Relaxed structures: P4/nmm PrOBr(001) on P4/nmm SnO(001)

4 cells of PrOBr(001) on 5 of SnO(001), with [010] along [120]; the film is strained by +3.5% and +3.5% in the plane and −4.5% along its normal. The learned potential PET-MAD placed the film on the substrate, for up to three pairs of terminations. DFT then relaxed up to 6 Å on each side of the interface, with the rest of the substrate held and the rest of the film rigid, and the same atoms of each slab alone.

The interface (24 Br, 74 O, 24 Pr and 50 Sn atoms), relaxed in r2SCAN+rVV10:
172
Lattice="3.7972 7.5945 0 -7.5945 3.7972 0 0 0 60.48" pbc="T T F"
Sn -3.802 1.901 7.824
Sn -0.005 1.901 7.824
Sn -3.802 5.698 7.824
Sn -0.005 5.698 7.824
Sn -3.802 9.496 7.824
O -0.006 0.004 8.986
O -1.905 1.902 8.986
O -3.803 3.801 8.986
O -0.006 3.801 8.986
O -5.702 5.699 8.986
O -1.905 5.699 8.986
O 1.892 5.699 8.986
O -3.803 7.598 8.986
O -0.006 7.598 8.986
O -1.905 9.496 8.986
Sn -5.7 3.8 10.138
Sn -1.903 3.8 10.138
Sn 1.894 3.8 10.138
Sn -1.903 7.598 10.138
Sn 1.894 7.598 10.138
Sn -3.797 1.899 12.73
Sn 0 1.899 12.73
Sn -3.797 5.696 12.73
Sn 0 5.696 12.73
Sn -3.797 9.493 12.73
O 0 0 13.881
O -1.899 1.899 13.881
O -3.797 3.797 13.881
O 0 3.797 13.881
O -5.696 5.696 13.881
O -1.899 5.696 13.881
O 1.899 5.696 13.881
O -3.797 7.594 13.881
O 0 7.594 13.881
O -1.899 9.493 13.881
Sn -5.696 3.797 15.033
Sn -1.899 3.797 15.033
Sn 1.899 3.797 15.033
Sn -1.899 7.594 15.033
Sn 1.899 7.594 15.033
Sn -3.797 1.899 17.5
Sn 0 1.899 17.5
Sn -3.797 5.696 17.5
Sn 0 5.696 17.5
Sn -3.797 9.493 17.5
O 0 0 18.652
O -1.899 1.899 18.652
O -3.797 3.797 18.652
O 0 3.797 18.652
O -5.696 5.696 18.652
O -1.899 5.696 18.652
O 1.899 5.696 18.652
O -3.797 7.594 18.652
O 0 7.594 18.652
O -1.899 9.493 18.652
Sn -5.696 3.797 19.804
Sn -1.899 3.797 19.804
Sn 1.899 3.797 19.804
Sn -1.899 7.594 19.804
Sn 1.899 7.594 19.804
Sn -3.797 1.899 22.271
Sn 0 1.899 22.271
Sn -3.797 5.696 22.271
Sn 0 5.696 22.271
Sn -3.797 9.493 22.271
O 0 0 23.423
O -1.899 1.899 23.423
O -3.797 3.797 23.423
O 0 3.797 23.423
O -5.696 5.696 23.423
O -1.899 5.696 23.423
O 1.899 5.696 23.423
O -3.797 7.594 23.423
O 0 7.594 23.423
O -1.899 9.493 23.423
Sn -5.696 3.797 24.575
Sn -1.899 3.797 24.575
Sn 1.899 3.797 24.575
Sn -1.899 7.594 24.575
Sn 1.899 7.594 24.575
Sn 0.023 1.893 27.107
Sn -3.807 5.669 27.108
Sn 0.002 5.691 27.097
Sn -3.792 9.515 27.108
Sn -0.025 9.501 27.107
O -1.9 1.901 28.211
O 0.029 3.792 28.25
O -1.902 5.666 28.241
O 1.903 5.72 28.249
O -3.798 7.591 28.211
O -0.028 7.597 28.24
O 0.006 0.016 28.283
O -3.809 3.781 28.289
O -5.682 5.686 28.288
O -1.917 9.499 28.285
Sn -5.7 3.795 29.449
Sn -1.882 3.775 29.406
Sn -5.672 7.609 29.409
Sn -1.921 7.574 29.402
Sn 1.879 7.618 29.403
Br 0.755 2.808 33.084
Br -2.991 4.839 33.084
Br 2.787 6.552 33.093
Br -0.96 8.589 33.092
Pr -2.001 1.901 34.647
Pr -5.798 3.799 34.638
Pr -3.9 7.596 34.647
Pr -0.103 5.697 34.65
O -0.106 0.942 35.756
O -3.895 2.86 35.757
O -1.06 3.804 35.755
O 1.791 4.739 35.755
O -4.858 5.701 35.756
O -1.996 6.654 35.754
O 0.855 7.591 35.755
O -2.941 9.491 35.757
Pr 0.842 2.846 36.878
Pr -2.954 4.753 36.878
Pr 2.749 6.642 36.877
Pr -1.046 8.549 36.877
Br -2.001 1.9 38.314
Br -5.798 3.799 38.314
Br -0.102 5.697 38.314
Br -3.899 7.596 38.314
Br 0.846 2.849 40.233
Br -2.951 4.748 40.233
Br 2.745 6.646 40.233
Br -1.052 8.545 40.233
Pr -2.003 1.9 41.679
Pr -5.8 3.799 41.679
Pr -0.104 5.698 41.679
Pr -3.902 7.596 41.679
O -0.104 0.951 42.793
O -3.902 2.849 42.793
O -1.055 3.8 42.789
O 1.794 4.748 42.793
O -4.852 5.698 42.789
O -2.003 6.646 42.793
O 0.844 7.597 42.789
O -2.954 9.495 42.789
Pr 0.845 2.851 43.903
Pr -2.952 4.75 43.903
Pr 2.743 6.648 43.903
Pr -1.054 8.547 43.903
Br -2.001 1.9 45.35
Br -5.798 3.799 45.35
Br -0.102 5.697 45.35
Br -3.899 7.596 45.35
Br 0.846 2.849 47.268
Br -2.951 4.748 47.268
Br 2.745 6.646 47.268
Br -1.052 8.545 47.268
Pr -2.007 1.903 48.731
Pr -5.804 3.802 48.731
Pr -0.108 5.701 48.731
Pr -3.906 7.599 48.731
O -0.098 0.951 49.883
O -3.896 2.85 49.883
O -1.053 3.801 49.88
O 1.8 4.749 49.883
O -4.851 5.7 49.88
O -1.997 6.647 49.883
O 0.845 7.598 49.88
O -2.952 9.497 49.88
Pr 0.846 2.848 51.026
Pr -2.951 4.746 51.026
Pr 2.744 6.645 51.026
Pr -1.053 8.544 51.026
Br -2.002 1.9 52.583
Br -5.799 3.798 52.583
Br -0.103 5.697 52.583
Br -3.901 7.595 52.583

The strained slab of P4/nmm PrOBr(001) alone (24 Br, 24 O and 24 Pr atoms), relaxed in r2SCAN+rVV10:
72
Lattice="3.7972 7.5945 0 -7.5945 3.7972 0 0 0 33.6" pbc="T T F"
Br 0.845 2.846 7.084
Br -2.951 4.746 7.084
Br 2.744 6.643 7.084
Br -1.052 8.543 7.084
Pr -2.003 1.899 8.644
Pr -5.8 3.797 8.644
Pr -0.104 5.696 8.644
Pr -3.901 7.595 8.644
O -0.104 0.949 9.757
O -3.901 2.848 9.757
O -1.053 3.797 9.757
O 1.795 4.746 9.757
O -4.85 5.696 9.757
O -2.002 6.645 9.757
O 0.846 7.594 9.757
O -2.952 9.493 9.757
Pr 0.845 2.848 10.876
Pr -2.952 4.747 10.876
Pr 2.744 6.645 10.876
Pr -1.053 8.544 10.876
Br -2.002 1.897 12.323
Br -5.799 3.796 12.323
Br -0.103 5.695 12.323
Br -3.9 7.593 12.323
Br 0.845 2.847 14.242
Br -2.952 4.745 14.242
Br 2.744 6.644 14.242
Br -1.053 8.543 14.242
Pr -2.004 1.898 15.688
Pr -5.801 3.796 15.688
Pr -0.105 5.695 15.688
Pr -3.902 7.594 15.688
O -0.105 0.948 16.802
O -3.902 2.847 16.802
O -1.056 3.797 16.798
O 1.793 4.745 16.802
O -4.853 5.696 16.798
O -2.004 6.644 16.802
O 0.843 7.594 16.798
O -2.954 9.493 16.798
Pr 0.844 2.848 17.912
Pr -2.953 4.747 17.912
Pr 2.743 6.646 17.912
Pr -1.055 8.544 17.912
Br -2.002 1.897 19.359
Br -5.799 3.796 19.359
Br -0.103 5.695 19.359
Br -3.9 7.593 19.359
Br 0.845 2.847 21.277
Br -2.952 4.745 21.277
Br 2.744 6.644 21.277
Br -1.053 8.543 21.277
Pr -2.008 1.901 22.74
Pr -5.805 3.8 22.74
Pr -0.109 5.698 22.74
Pr -3.906 7.597 22.74
O -0.099 0.949 23.892
O -3.896 2.847 23.892
O -1.054 3.799 23.89
O 1.8 4.746 23.892
O -4.852 5.697 23.89
O -1.998 6.645 23.892
O 0.844 7.596 23.89
O -2.953 9.494 23.89
Pr 0.845 2.845 25.035
Pr -2.952 4.744 25.035
Pr 2.744 6.643 25.035
Pr -1.054 8.541 25.035
Br -2.003 1.897 26.592
Br -5.8 3.796 26.592
Br -0.104 5.694 26.592
Br -3.901 7.593 26.592
